Relaxed point defects in Ag2ZnGeSe4 (I-42m)

Each is one defect in a periodic cell, named by the atoms that it adds and removes. Nearby atoms may have rearranged, and its site needn't be the most stable one. Unless it was free, the lattice is the bulk crystal's, which may come from another functional.

One Se vacancy (Ag12Ge6Se23Zn6, charge +2), relaxed in r2SCAN:
47
Lattice="8.4405 2.8135 6.2746 2.8135 -8.4405 -6.2746 2.8135 8.4405 -6.2746" pbc="T T T"
Ag 5.169 3.203 -8.913
Se 4.416 -4.106 -7.675
Se 4.135 1.232 -7.698
Se 9.886 1.378 -7.717
Se 7.061 4.378 -7.683
Se 6.855 -1.525 -7.61
Zn 2.869 -2.753 -6.286
Zn 8.425 2.824 -6.274
Ge 5.602 5.676 -6.302
Ge 5.621 -5.661 -6.234
Ge 5.568 0 -6.231
Se 6.811 7.251 -4.966
Se 9.848 -1.446 -4.868
Se 7.023 1.324 -4.897
Se 12.482 1.33 -4.918
Se 4.279 4.258 -4.918
Se 7.047 -4.358 -4.776
Se 4.207 -1.317 -4.791
Se 9.794 4.355 -4.849
Ag 2.827 5.695 -3.29
Ag 5.699 -2.77 -3.245
Ag 11.04 2.793 -3.217
Ag 5.824 2.958 -3.208
Ag 8.212 5.869 -3.227
Ag 8.428 -0.06 -3.128
Ag 11.407 -2.613 -3.047
Ag 2.951 0.237 -3.038
Ag 5.863 7.974 -2.734
Se 9.838 -4.123 -1.511
Se 1.48 -1.417 -1.548
Se 9.808 7.06 -1.479
Se 7.069 -1.467 -1.397
Se 9.78 1.408 -1.4
Se 4.359 1.632 -1.43
Se 7.127 4.206 -1.373
Zn 10.829 10.834 -0.456
Ge 8.431 -2.851 -0.006
Zn 5.72 0.1 -0.04
Zn 11.198 5.576 -0.018
Ge 8.364 8.341 -0.045
Ge 8.487 2.795 0.056
Zn 5.585 5.522 0.062
Se 10.08 -1.693 1.294
Se 7.226 1.337 1.47
Se 9.788 4.21 1.477
Ag 8.734 -0.261 3.03
Ag 5.753 2.707 3.132

One Se vacancy (Ag12Ge6Se23Zn6, charge -2), loosely relaxed in r2SCAN:
47
Lattice="8.4405 2.8135 6.2746 2.8135 -8.4405 -6.2746 2.8135 8.4405 -6.2746" pbc="T T T"
Ag 8.2 0.746 -9.549
Se 7.012 3.64 -8.065
Se 7.124 -1.151 -7.709
Se 4.324 1.397 -7.699
Se 4.35 -4.165 -7.633
Se 10.046 1.316 -7.632
Zn 8.455 2.695 -6.371
Zn 2.817 -2.825 -6.282
Ge 5.594 -0.011 -6.255
Ge 5.787 5.586 -6.316
Zn 2.867 2.725 -6.221
Ge 5.48 -5.705 -6.011
Se 7.13 -4.213 -4.923
Se 4.152 4.307 -4.871
Se 4.277 -1.409 -4.803
Se 9.884 -1.423 -4.815
Se 6.965 1.351 -4.822
Se 9.74 4.275 -4.832
Se 12.555 1.332 -4.73
Se 6.727 7.42 -4.639
Ag 3.703 -5.766 -4.127
Ag 5.483 2.881 -3.174
Ag 8.26 5.892 -3.237
Ag 5.587 -3.08 -3.107
Ag 8.295 -0.135 -3.081
Ag 2.912 0.042 -3.044
Ag 11.169 2.923 -3.042
Ag 3.008 5.702 -3.005
Se 7.112 4.174 -1.486
Se 9.811 -4.066 -1.383
Se 1.365 -1.357 -1.406
Se 9.748 1.385 -1.405
Se 9.817 6.982 -1.352
Se 6.898 -1.487 -1.295
Se 4.154 1.542 -1.313
Zn 10.781 10.882 -0.307
Zn 5.661 5.647 -0.087
Ge 8.419 2.807 0.001
Ge 8.343 -2.825 0.057
Ge 8.478 8.347 0.074
Zn 5.486 0.092 0.154
Se 9.816 4.109 1.43
Se 9.894 -1.616 1.459
Se 7.155 1.396 1.454
Ag 5.696 2.837 3.129
Ag 8.553 -0.136 3.189
Ag 8.66 5.731 3.164

One Se vacancy (Ag12Ge6Se23Zn6, charge +1, atomic moments summing to 0.7 μB), relaxed in r2SCAN:
47
Lattice="8.4405 2.8135 6.2746 2.8135 -8.4405 -6.2746 2.8135 8.4405 -6.2746" pbc="T T T"
Ag 5.166 3.201 -8.913
Se 4.405 -4.154 -7.668
Se 4.141 1.232 -7.69
Se 9.902 1.402 -7.709
Se 7.06 4.392 -7.686
Se 6.861 -1.516 -7.607
Zn 2.9 -2.769 -6.317
Zn 8.421 2.834 -6.278
Ge 5.592 5.673 -6.297
Ge 5.593 0.002 -6.233
Ge 5.517 -5.788 -6.149
Se 6.807 7.25 -4.965
Se 9.852 -1.419 -4.875
Se 7.029 1.346 -4.889
Se 12.516 1.351 -4.899
Se 4.285 4.24 -4.915
Se 7.036 -4.369 -4.814
Se 4.221 -1.316 -4.803
Se 9.788 4.369 -4.845
Ag 5.721 -2.789 -3.266
Ag 2.824 5.645 -3.279
Ag 11.037 2.793 -3.227
Ag 5.79 2.925 -3.178
Ag 8.236 5.907 -3.22
Ag 11.392 -2.614 -3.069
Ag 8.435 -0.05 -3.123
Ag 2.936 0.225 -3.056
Ag 5.886 7.972 -2.717
Se 9.828 -4.121 -1.51
Se 1.469 -1.413 -1.539
Se 9.822 7.094 -1.456
Se 7.073 -1.47 -1.398
Se 9.791 1.417 -1.397
Se 4.331 1.599 -1.417
Se 7.142 4.225 -1.388
Zn 10.843 10.871 -0.434
Zn 5.705 0.103 -0.059
Ge 8.433 -2.847 -0.007
Ge 8.482 2.81 0.032
Zn 11.202 5.577 -0.015
Ge 8.377 8.373 -0.025
Zn 5.585 5.514 0.065
Se 10.078 -1.685 1.295
Se 7.228 1.341 1.449
Se 9.783 4.209 1.47
Ag 8.734 -0.248 3.013
Ag 5.747 2.724 3.091

One Se vacancy (Ag12Ge6Se23Zn6, charge -1, atomic moments summing to 0.7 μB), relaxed in r2SCAN:
47
Lattice="8.4405 2.8135 6.2746 2.8135 -8.4405 -6.2746 2.8135 8.4405 -6.2746" pbc="T T T"
Ag 8.2 0.558 -9.709
Ag 5.7 -2.779 -9.279
Se 7.079 -1.186 -7.753
Se 4.39 1.461 -7.75
Se 6.889 4.066 -7.751
Se 9.87 1.368 -7.704
Se 4.353 -4.241 -7.553
Ge 5.606 0.016 -6.286
Ge 11.203 -0.041 -6.271
Zn 8.417 2.792 -6.287
Ge 5.587 5.613 -6.27
Ge 5.492 -5.728 -5.886
Se 7.116 -4.197 -4.854
Se 4.133 4.279 -4.854
Se 4.277 -1.376 -4.846
Se 9.882 -1.416 -4.843
Se 12.533 1.321 -4.78
Se 6.965 1.355 -4.819
Se 9.82 4.263 -4.809
Se 6.797 7.205 -4.781
Ag 3.768 -5.686 -3.866
Ag 8.3 5.778 -3.201
Ag 5.556 -3.041 -3.117
Ag 8.35 -0.104 -3.103
Ag 2.974 0.125 -3.092
Ag 5.497 2.822 -3.148
Ag 11.232 2.915 -3.008
Se 1.426 -1.386 -1.474
Se 7.071 4.156 -1.459
Se 9.867 -4.115 -1.406
Se 9.768 1.399 -1.409
Se 9.785 7.046 -1.406
Se 7.004 -1.524 -1.33
Se 4.136 1.532 -1.253
Zn 10.839 10.855 -0.302
Zn 5.629 5.659 -0.076
Zn 5.563 0.026 0.039
Zn 11.252 -0.02 -0.002
Ge 8.42 2.794 0.004
Zn 11.267 5.555 -0.035
Ge 8.426 -2.86 0.059
Se 7.134 1.373 1.445
Se 9.823 4.139 1.401
Se 9.956 -1.636 1.479
Ag 8.548 -0.152 3.123
Ag 5.695 2.806 3.146
Ag 8.663 5.747 3.154

One Ag vacancy (Ag11Ge6Se24Zn6, charge -1), relaxed in r2SCAN:
47
Lattice="8.4405 2.8135 6.2746 2.8135 -8.4405 -6.2746 2.8135 8.4405 -6.2746" pbc="T T T"
Ag 8.294 0.084 -9.532
Ag 5.626 -2.737 -9.423
Se 4.291 -4.246 -7.713
Se 7.002 -1.331 -7.679
Se 9.837 1.334 -7.71
Se 4.417 1.472 -7.744
Se 6.807 4.145 -7.74
Ge 5.61 -5.642 -6.263
Zn 8.444 -2.796 -6.283
Ge 5.582 0.009 -6.279
Ge 11.265 0.028 -6.29
Zn 2.885 2.793 -6.32
Zn 8.377 2.846 -6.325
Ge 5.654 5.62 -6.288
Zn 2.857 -8.371 -6.232
Se 6.991 -4.251 -4.874
Se 4.271 -1.414 -4.858
Se 9.926 -1.367 -4.869
Se 6.997 1.328 -4.852
Se 12.588 1.422 -4.863
Se 9.88 4.234 -4.887
Se 4.139 -6.795 -4.813
Se 4.254 4.303 -4.849
Se 6.978 7.009 -4.839
Ag 5.627 2.813 -3.166
Ag 2.818 -0.036 -3.141
Ag 8.451 -0.034 -3.12
Ag 8.482 5.631 -3.139
Ag 5.537 -2.942 -3.049
Ag 11.314 2.916 -3.038
Se 9.769 -4.197 -1.428
Se 7.041 -1.477 -1.418
Se 1.427 -1.437 -1.386
Se 4.18 1.448 -1.408
Se 9.825 1.439 -1.404
Se 7.081 4.178 -1.419
Se 9.839 7.104 -1.416
Ge 8.449 -2.799 0.016
Zn 11.221 -0.072 0.038
Zn 5.625 -0.001 0.01
Ge 8.456 2.812 0
Se 7.116 1.428 1.423
Se 9.836 4.189 1.391
Se 9.914 -1.627 1.463
Ag 8.566 -0.087 3.059
Ag 5.586 2.774 3.123
Ag 8.447 5.609 3.163

One Ge vacancy (Ag12Ge5Se24Zn6, charge -4), relaxed in r2SCAN:
47
Lattice="8.4405 2.8135 6.2746 2.8135 -8.4405 -6.2746 2.8135 8.4405 -6.2746" pbc="T T T"
Zn 5.595 0.009 -12.448
Ag 5.513 2.727 -9.321
Se 4.286 -4.261 -7.679
Se 9.871 1.394 -7.679
Se 6.998 4.267 -7.655
Se 6.951 -1.289 -7.566
Se 4.31 1.316 -7.598
Zn 8.382 -2.72 -6.407
Ge 11.232 0.042 -6.253
Ge 5.615 5.603 -6.272
Zn 2.89 -2.757 -6.113
Zn 8.364 2.757 -6.108
Se 4.311 -1.299 -4.991
Se 6.911 1.339 -4.978
Se 6.989 -4.262 -4.864
Se 9.892 -1.345 -4.85
Se 4.235 4.27 -4.883
Se 9.908 4.274 -4.881
Se 7.019 7.014 -4.912
Se 4.286 -7.002 -4.801
Se 12.586 1.368 -4.778
Ag 5.371 -2.757 -3.234
Ag 2.893 -0.204 -3.209
Ag 8.365 0.242 -3.243
Ag 5.79 2.76 -3.211
Ag 8.429 5.615 -3.135
Ag 3.022 5.732 -3.057
Ag 5.568 8.246 -3.062
Ag 11.279 2.974 -3.016
Se 7.087 -1.475 -1.532
Se 4.176 1.444 -1.481
Se 9.813 -4.185 -1.402
Se 1.416 -1.408 -1.369
Se 9.811 1.392 -1.388
Se 7.073 4.171 -1.375
Se 9.78 7.104 -1.393
Zn 11.321 5.548 -0.155
Zn 5.651 -0.02 -0.117
Ge 8.417 -2.785 -0.023
Ge 2.828 2.795 0.001
Ge 8.486 2.805 -0.013
Se 9.818 -1.485 1.397
Se 7.081 1.416 1.378
Se 9.811 4.172 1.418
Ag 8.47 -0.019 3.142
Ag 5.602 2.785 3.117
Ag 8.477 5.658 3.139

One Ge vacancy (Ag12Ge5Se24Zn6, charge -3, atomic moments summing to 0.7 μB), relaxed in r2SCAN:
47
Lattice="8.4405 2.8135 6.2746 2.8135 -8.4405 -6.2746 2.8135 8.4405 -6.2746" pbc="T T T"
Ag 5.426 2.724 -9.395
Se 4.385 -4.203 -7.741
Se 9.794 1.267 -7.716
Se 6.966 4.224 -7.687
Se 4.321 1.346 -7.582
Se 6.876 -1.208 -7.309
Zn 8.369 -2.761 -6.304
Ge 5.622 5.594 -6.285
Zn 2.927 -2.737 -6.238
Ge 11.234 0.015 -6.247
Zn 8.385 2.721 -6.163
Zn 14.033 2.807 -6.208
Se 4.324 -1.253 -5.068
Se 6.947 1.37 -4.909
Se 4.237 4.283 -4.867
Se 9.914 4.261 -4.926
Se 6.996 7.011 -4.903
Se 4.263 -6.998 -4.827
Se 6.942 -4.267 -4.803
Se 9.924 -1.378 -4.816
Se 12.602 1.355 -4.787
Ag 5.22 -2.706 -3.228
Ag 2.956 -0.203 -3.185
Ag 8.391 0.162 -3.218
Ag 5.778 2.81 -3.179
Ag 8.45 5.612 -3.161
Ag 8.347 -5.692 -3.102
Ag 5.362 8.073 -3.067
Ag 11.317 3.023 -3.049
Ag 3.306 5.881 -3.028
Se 7.053 -1.485 -1.541
Se 4.199 1.46 -1.459
Se 9.814 -4.2 -1.446
Se 1.429 -1.433 -1.397
Se 9.809 1.454 -1.434
Se 7.077 4.208 -1.355
Se 9.786 7.094 -1.397
Ge 8.423 -2.791 -0.065
Zn 5.664 -0.01 -0.087
Zn 11.294 5.551 -0.129
Ge 2.831 2.804 0.004
Ge 8.477 2.812 0.001
Se 9.834 -1.442 1.312
Se 7.073 1.436 1.398
Se 9.844 4.14 1.442
Ag 8.471 -0.048 3.113
Ag 8.545 5.654 3.175

One interstitial Se atom (Ag12Ge6Se25Zn6, charge -2), loosely relaxed in r2SCAN:
49
Lattice="8.4405 2.8135 6.2746 2.8135 -8.4405 -6.2746 2.8135 8.4405 -6.2746" pbc="T T T"
Ag 5.8 2.982 -9.542
Ag 5.383 -2.964 -9.257
Ag 8.356 -0.14 -9.256
Se 4.447 1.418 -7.849
Se 3.872 -4.385 -7.667
Se 9.748 1.497 -7.668
Se 6.97 -1.539 -7.582
Se 6.956 4.353 -7.623
Zn 2.932 2.948 -6.505
Ge 5.478 -5.637 -6.374
Ge 5.619 -0.028 -6.314
Ge 5.529 5.725 -6.286
Ge 11.238 0.263 -6.245
Zn 14.008 2.96 -6.156
Zn 8.354 2.911 -6.137
Se 7.008 -4.52 -4.997
Se 6.891 7.129 -4.961
Se 4.364 -1.542 -4.917
Se 4.176 4.364 -4.897
Se 4.328 -7.038 -4.809
Se 10.031 -1.146 -4.846
Se 6.975 1.289 -4.824
Se 12.649 1.48 -4.755
Se 9.735 4.316 -4.628
Ag 5.801 -3.112 -3.237
Ag 2.979 -0.197 -3.166
Ag 5.636 2.923 -3.241
Ag 8.261 5.887 -3.13
Ag 8.49 -0.038 -3.008
Ag 11.172 2.789 -2.966
Se 4.106 1.524 -1.567
Se 7.049 -1.631 -1.462
Se 7.051 4.262 -1.469
Se 1.373 -1.29 -1.397
Se 9.706 7.233 -1.398
Se 9.633 1.55 -1.299
Se 9.63 -4.153 -1.138
Zn 5.509 -0.104 -0.302
Zn 11.042 0.088 0.001
Ge 8.366 -2.803 0.235
Zn 5.823 5.541 0.227
Ge 8.203 3.062 0.307
Se 10.38 4.044 1.096
Se 6.969 1.082 1.154
Se 9.711 -1.33 1.593
Se 7.24 4.224 2.22
Ag 9.33 5.907 2.51
Ag 5.627 2.349 3.056
Ag 8.29 0.237 3.22

One interstitial Se atom (Ag12Ge6Se25Zn6, charge -1, atomic moments summing to 0.7 μB), relaxed in r2SCAN:
49
Lattice="8.4405 2.8135 6.2746 2.8135 -8.4405 -6.2746 2.8135 8.4405 -6.2746" pbc="T T T"
Ag 5.776 2.95 -9.526
Ag 5.402 -2.96 -9.314
Ag 8.343 -0.101 -9.247
Se 4.425 1.397 -7.836
Se 3.961 -4.365 -7.651
Se 9.776 1.471 -7.682
Se 6.949 -1.536 -7.613
Se 6.941 4.332 -7.628
Zn 2.979 2.932 -6.485
Ge 5.509 -5.656 -6.334
Ge 5.61 -0.045 -6.31
Ge 11.259 0.216 -6.272
Ge 5.543 5.718 -6.277
Zn 8.34 2.893 -6.17
Zn 14.005 2.917 -6.205
Se 6.955 -4.438 -4.928
Se 4.317 -1.5 -4.898
Se 9.958 -1.138 -4.875
Se 6.989 1.271 -4.85
Se 4.202 4.347 -4.883
Se 6.877 7.119 -4.919
Se 4.293 -7.045 -4.831
Se 12.631 1.467 -4.78
Se 9.734 4.283 -4.669
Ag 5.677 2.892 -3.264
Ag 5.715 -3 -3.185
Ag 8.276 5.835 -3.157
Ag 2.978 -0.134 -3.119
Ag 8.456 -0.021 -3.002
Ag 11.178 2.805 -2.996
Se 4.151 1.547 -1.52
Se 7.061 4.229 -1.474
Se 7.025 -1.566 -1.414
Se 1.388 -1.326 -1.411
Se 9.717 7.163 -1.391
Se 9.658 1.537 -1.298
Se 9.666 -4.135 -1.214
Zn 5.495 -0.064 -0.196
Zn 11.067 0.057 0.022
Ge 8.341 -2.836 0.191
Ge 8.274 3.011 0.239
Zn 5.761 5.534 0.153
Se 10.348 4.096 1.168
Se 6.994 1.126 1.266
Se 9.715 -1.392 1.538
Se 7.272 4.238 2.125
Ag 9.208 5.984 2.503
Ag 5.677 2.517 3.125
Ag 8.355 0.114 3.243

One interstitial Ag atom (Ag13Ge6Se24Zn6, charge +1), relaxed in r2SCAN:
49
Lattice="8.4405 2.8135 6.2746 2.8135 -8.4405 -6.2746 2.8135 8.4405 -6.2746" pbc="T T T"
Ag 5.603 2.89 -9.382
Se 9.812 1.439 -7.756
Se 4.251 -4.239 -7.729
Se 4.271 1.335 -7.749
Se 6.982 4.286 -7.671
Se 7.152 -1.2 -7.623
Ge 11.175 0.083 -6.377
Zn 2.866 2.764 -6.371
Ge 5.621 -5.613 -6.295
Ge 5.633 0.038 -6.257
Zn 8.422 2.851 -6.252
Ge 5.634 5.673 -6.285
Se 4.193 -6.912 -4.901
Se 6.908 -4.194 -4.88
Se 4.256 -1.362 -4.908
Se 9.945 -1.377 -4.878
Se 12.636 1.314 -4.881
Se 4.321 4.235 -4.865
Se 7.016 6.987 -4.854
Se 7.008 1.372 -4.838
Se 9.902 4.247 -4.842
Ag 5.634 8.538 -3.301
Ag 8.472 -0.059 -3.176
Ag 11.261 2.739 -3.173
Ag 5.563 -2.745 -3.105
Ag 2.88 -0.046 -3.105
Ag 5.652 2.77 -3.102
Ag 8.455 5.585 -3.144
Ag 3.106 5.716 -2.923
Se 9.631 -4.334 -1.369
Se 1.431 -1.441 -1.424
Se 7.076 -1.435 -1.422
Se 4.18 1.449 -1.393
Se 9.766 1.465 -1.445
Se 7.059 4.194 -1.409
Se 9.763 7.097 -1.448
Ge 8.412 -2.806 0.009
Zn 0.008 0.007 -0.014
Zn 5.638 0.001 0.011
Zn 11.209 0.043 -0.043
Ge 8.413 2.813 -0.015
Zn 5.629 5.608 0.015
Se 9.821 -1.449 1.37
Se 7.111 1.422 1.418
Se 9.849 4.126 1.414
Ag 9.931 6.954 1.821
Ag 5.526 2.77 2.959
Ag 8.475 -0.058 3.139
Ag 8.369 5.342 3.362

One interstitial Zn atom (Ag12Ge6Se24Zn7, charge +2), relaxed in r2SCAN:
49
Lattice="8.4405 2.8135 6.2746 2.8135 -8.4405 -6.2746 2.8135 8.4405 -6.2746" pbc="T T T"
Ag 5.565 -2.806 -9.432
Ag 5.782 2.787 -9.424
Ag 8.406 0.078 -9.305
Se 4.286 -4.289 -7.727
Se 6.94 -1.357 -7.717
Se 4.333 1.396 -7.73
Se 9.91 1.51 -7.746
Se 6.978 4.282 -7.641
Zn 2.841 -2.885 -6.318
Zn 8.251 -2.791 -6.258
Ge 5.642 0.025 -6.267
Ge 11.254 0.265 -6.266
Zn 3.037 2.805 -6.252
Zn 8.486 2.911 -6.262
Ge 5.621 5.635 -6.238
Se 4.335 -7.007 -4.904
Se 4.138 -1.252 -4.925
Se 9.866 -1.243 -4.9
Se 7.131 1.309 -4.901
Se 6.908 -4.193 -4.801
Se 12.651 1.484 -4.822
Se 4.282 4.284 -4.784
Se 9.912 4.303 -4.82
Se 6.907 7.042 -4.808
Ag 5.696 2.718 -3.271
Ag 5.35 -2.743 -3.213
Ag 8.483 5.763 -3.185
Ag 11.241 2.883 -3.097
Ag 8.227 0.002 -2.942
Ag 3.113 -0.137 -2.809
Se 9.846 1.38 -1.468
Se 9.799 -4.157 -1.443
Se 6.958 -1.564 -1.388
Se 1.405 -1.469 -1.384
Se 4.36 1.56 -1.349
Se 7.124 4.155 -1.316
Se 9.818 7.155 -1.315
Zn 11.266 -5.539 -0.03
Ge 8.45 -2.811 -0.004
Ge 8.468 2.592 0.019
Ge 2.848 2.836 -0.007
Zn 5.62 -0.072 0.051
Zn 8.492 5.64 0.132
Se 9.901 -1.524 1.383
Se 9.88 4.056 1.404
Se 7.092 1.348 1.482
Ag 5.679 2.906 3.03
Ag 8.656 -0.042 3.067
Ag 8.443 5.613 3.096

One interstitial Zn atom (Ag12Ge6Se24Zn7, charge +1, atomic moments summing to 0.7 μB), relaxed in r2SCAN:
49
Lattice="8.4405 2.8135 6.2746 2.8135 -8.4405 -6.2746 2.8135 8.4405 -6.2746" pbc="T T T"
Ag 5.544 -2.758 -9.421
Ag 5.788 2.778 -9.442
Ag 8.468 0.06 -9.33
Se 4.327 -4.281 -7.701
Se 6.911 -1.285 -7.731
Se 4.316 1.452 -7.703
Se 9.885 1.52 -7.713
Se 6.978 4.266 -7.628
Zn 2.842 -8.359 -6.328
Zn 2.857 -2.886 -6.325
Zn 8.239 -2.765 -6.339
Ge 5.615 0.059 -6.261
Ge 11.255 0.239 -6.279
Zn 3.022 2.841 -6.179
Zn 8.469 2.902 -6.211
Ge 5.625 5.658 -6.249
Se 4.353 -7.014 -4.911
Se 4.15 -1.256 -4.91
Se 9.879 -1.271 -4.929
Se 7.113 1.299 -4.859
Se 12.649 1.498 -4.856
Se 6.938 -4.177 -4.816
Se 4.285 4.347 -4.779
Se 9.921 4.311 -4.804
Se 6.936 7.036 -4.833
Ag 5.663 2.742 -3.284
Ag 5.358 -2.785 -3.217
Ag 8.395 5.675 -3.152
Ag 11.27 2.889 -3.078
Ag 8.285 -0.063 -2.961
Ag 3.058 -0.071 -2.855
Se 9.928 1.295 -1.529
Se 9.815 -4.136 -1.448
Se 6.961 -1.577 -1.397
Se 1.408 -1.472 -1.42
Se 4.37 1.543 -1.353
Se 7.013 4.227 -1.361
Se 9.801 7.131 -1.312
Ge 8.454 -2.805 0.001
Ge 8.472 2.534 0.032
Ge 2.884 2.833 -0.002
Zn 5.636 -0.082 0.055
Zn 8.476 5.547 0.107
Se 9.899 -1.513 1.39
Se 9.976 4.159 1.445
Se 6.991 1.27 1.546
Ag 8.588 -0.061 3.076
Ag 5.665 2.907 3.065
Ag 8.507 5.627 3.111

One interstitial Ge atom (Ag12Ge7Se24Zn6, charge +2), relaxed in r2SCAN:
49
Lattice="8.4405 2.8135 6.2746 2.8135 -8.4405 -6.2746 2.8135 8.4405 -6.2746" pbc="T T T"
Ag 5.612 2.91 -9.357
Se 9.749 1.495 -7.804
Se 4.225 -4.201 -7.676
Se 4.258 1.381 -7.718
Se 7.001 4.307 -7.672
Se 7.142 -1.196 -7.633
Ge 11.106 0.145 -6.456
Ge 5.616 0.044 -6.25
Ge 5.673 5.706 -6.3
Zn 8.406 2.879 -6.227
Se 4.186 -6.899 -4.894
Se 6.912 -4.178 -4.895
Se 4.237 -1.34 -4.89
Se 9.985 -1.315 -4.879
Se 12.592 1.266 -4.889
Se 4.336 4.253 -4.89
Se 6.996 1.38 -4.828
Se 9.952 4.225 -4.847
Se 7.052 6.975 -4.848
Ag 5.638 8.522 -3.336
Ag 8.448 -0.044 -3.182
Ag 8.487 5.543 -3.158
Ag 5.561 -2.73 -3.123
Ag 2.799 -0.008 -3.137
Ag 5.607 2.768 -3.1
Ag 11.32 2.769 -3.148
Ag 3.262 5.473 -2.812
Se 9.751 1.486 -1.468
Se 9.674 -4.36 -1.373
Se 1.425 -1.454 -1.432
Se 7.105 -1.463 -1.444
Se 4.168 1.412 -1.405
Se 7.039 4.198 -1.431
Se 9.723 7.125 -1.45
Zn 11.24 5.611 -0.09
Ge 8.44 -2.818 -0.007
Zn 0.049 -0.011 -0.011
Zn 5.653 -0.041 -0.014
Zn 11.132 0.12 0.013
Ge 2.843 2.794 -0.005
Ge 8.344 2.769 -0.045
Zn 5.634 5.618 -0.006
Se 9.833 -1.464 1.373
Se 7.08 1.385 1.408
Se 9.765 4.119 1.371
Ge 9.896 7.03 1.898
Ag 5.536 2.788 2.946
Ag 8.478 -0.074 3.126
Ag 8.586 5.241 3.456

One interstitial Ge atom (Ag12Ge7Se24Zn6, charge +1, atomic moments summing to 0.7 μB), loosely relaxed in r2SCAN:
49
Lattice="8.4405 2.8135 6.2746 2.8135 -8.4405 -6.2746 2.8135 8.4405 -6.2746" pbc="T T T"
Ag 5.593 2.845 -9.344
Se 4.126 -4.097 -7.921
Se 9.734 1.483 -7.816
Se 7.02 4.293 -7.704
Se 4.188 1.431 -7.646
Se 7.15 -1.19 -7.523
Ge 11.107 0.141 -6.494
Ge 5.614 -5.631 -6.259
Ge 5.726 5.714 -6.32
Zn 8.473 -2.849 -6.185
Ge 5.562 0.063 -6.231
Zn 8.397 2.862 -6.223
Zn 2.918 8.363 -6.218
Se 4.33 4.322 -4.952
Se 4.194 -1.37 -4.917
Se 9.997 -1.292 -4.892
Se 12.554 1.269 -4.896
Se 7.107 6.97 -4.866
Se 4.174 -7.017 -4.804
Se 6.997 -4.185 -4.818
Se 6.936 1.419 -4.814
Se 9.946 4.218 -4.839
Ag 5.626 8.38 -3.282
Ag 5.58 -2.73 -3.157
Ag 8.385 -0.064 -3.23
Ag 2.821 0.066 -3.185
Ag 5.483 2.832 -3.113
Ag 11.342 2.799 -3.121
Ag 8.481 5.504 -3.131
Ag 3.495 5.472 -2.817
Se 9.673 1.512 -1.527
Se 9.726 7.188 -1.539
Se 7.117 -1.481 -1.44
Se 1.479 -1.439 -1.447
Se 4.193 1.384 -1.396
Se 6.997 4.206 -1.425
Se 9.697 -4.417 -1.282
Zn 11.117 0.149 -0.126
Zn 11.137 5.739 -0.052
Ge 8.452 -2.825 0.005
Zn 5.684 -0.03 -0.034
Ge 8.316 2.775 -0.048
Se 9.914 -1.469 1.316
Se 9.735 4.124 1.324
Se 7.102 1.364 1.414
Ge 9.806 7.157 2.098
Ag 5.624 2.79 3.004
Ag 8.605 -0.079 3.081
Ag 8.569 5.033 3.432

Se in place of one Ag atom (Ag11Ge6Se25Zn6, charge +1), loosely relaxed in r2SCAN:
48
Lattice="8.4405 2.8135 6.2746 2.8135 -8.4405 -6.2746 2.8135 8.4405 -6.2746" pbc="T T T"
Ag 8.318 0.156 -9.508
Ag 5.614 -2.688 -9.425
Se 5.766 2.713 -8.611
Se 4.278 -4.251 -7.822
Se 7.031 -1.326 -7.692
Se 9.862 1.36 -7.716
Se 4.219 1.384 -7.437
Se 7.057 4.285 -7.414
Ge 11.238 0.039 -6.277
Ge 5.496 5.783 -6.191
Ge 5.718 -0.126 -6.14
Zn 8.597 2.652 -6.095
Se 4.181 -6.913 -5.015
Se 6.972 -4.304 -4.941
Se 4.205 -1.442 -4.879
Se 9.902 -1.355 -4.872
Se 12.61 1.435 -4.901
Se 9.891 4.341 -4.869
Se 6.965 7.073 -4.859
Se 7.005 1.32 -4.76
Se 4.261 4.31 -4.799
Ag 5.535 -2.972 -3.192
Ag 11.316 2.947 -3.169
Ag 2.822 -0.052 -3.105
Ag 5.675 2.871 -3.122
Ag 8.451 5.722 -3.137
Ag 8.508 -0.052 -3.048
Se 9.702 -4.23 -1.553
Se 1.362 -1.49 -1.492
Se 6.96 -1.509 -1.508
Se 4.205 1.451 -1.492
Se 9.881 1.528 -1.472
Se 7.112 4.232 -1.43
Se 9.818 7.167 -1.435
Zn 11.205 -5.568 -0.112
Ge 8.422 -2.807 -0.125
Zn 11.228 -0.077 -0.116
Zn 5.63 0.025 -0.059
Ge 2.793 2.803 -0.118
Ge 8.462 2.829 -0.041
Zn 5.64 5.624 -0.003
Zn 11.089 5.826 0.142
Se 9.889 -1.599 1.253
Se 7.146 1.394 1.345
Se 9.829 4.149 1.42
Ag 8.554 -0.177 2.945
Ag 5.589 2.698 2.997
Ag 8.419 5.589 3.111

Ag in place of one Se atom (Ag13Ge6Se23Zn6, charge +1), loosely relaxed in r2SCAN:
48
Lattice="8.4405 2.8135 6.2746 2.8135 -8.4405 -6.2746 2.8135 8.4405 -6.2746" pbc="T T T"
Ag 5.286 3.108 -9.143
Se 4.414 -4.176 -7.705
Se 4.214 1.278 -7.699
Se 9.937 1.442 -7.675
Se 7.043 4.354 -7.698
Se 6.914 -1.488 -7.614
Zn 2.972 -2.703 -6.411
Ge 5.654 0.01 -6.254
Ge 11.208 -0.04 -6.264
Zn 8.408 2.827 -6.27
Ge 5.598 5.654 -6.3
Ge 5.563 -5.772 -6.132
Ag 3.201 -6.353 -5.541
Se 6.811 7.234 -4.966
Se 9.86 -1.394 -4.865
Se 7.021 1.371 -4.863
Se 4.302 4.226 -4.923
Se 7.058 -4.374 -4.803
Se 4.252 -1.299 -4.833
Se 12.534 1.354 -4.817
Se 9.736 4.378 -4.814
Ag 5.677 -2.835 -3.275
Ag 2.884 5.624 -3.282
Ag 11.091 2.871 -3.201
Ag 8.188 5.92 -3.191
Ag 11.333 -2.656 -3.068
Ag 8.446 -0.038 -3.129
Ag 2.921 0.242 -3.134
Ag 5.716 2.875 -3.142
Ag 5.893 8.058 -2.753
Se 1.501 -1.393 -1.516
Se 9.818 -4.158 -1.381
Se 7.024 -1.459 -1.445
Se 9.803 1.443 -1.434
Se 4.262 1.555 -1.394
Se 7.119 4.212 -1.404
Se 9.787 7.069 -1.412
Zn 11.008 10.868 -0.232
Zn 5.662 0.088 -0.062
Ge 8.316 -2.833 -0.013
Ge 8.475 2.821 -0.003
Zn 11.24 5.578 -0.014
Zn 5.604 5.523 0.057
Se 9.898 -1.512 1.282
Se 7.235 1.321 1.406
Se 9.768 4.218 1.439
Ag 5.781 2.672 3.065
Ag 8.6 -0.18 3.171
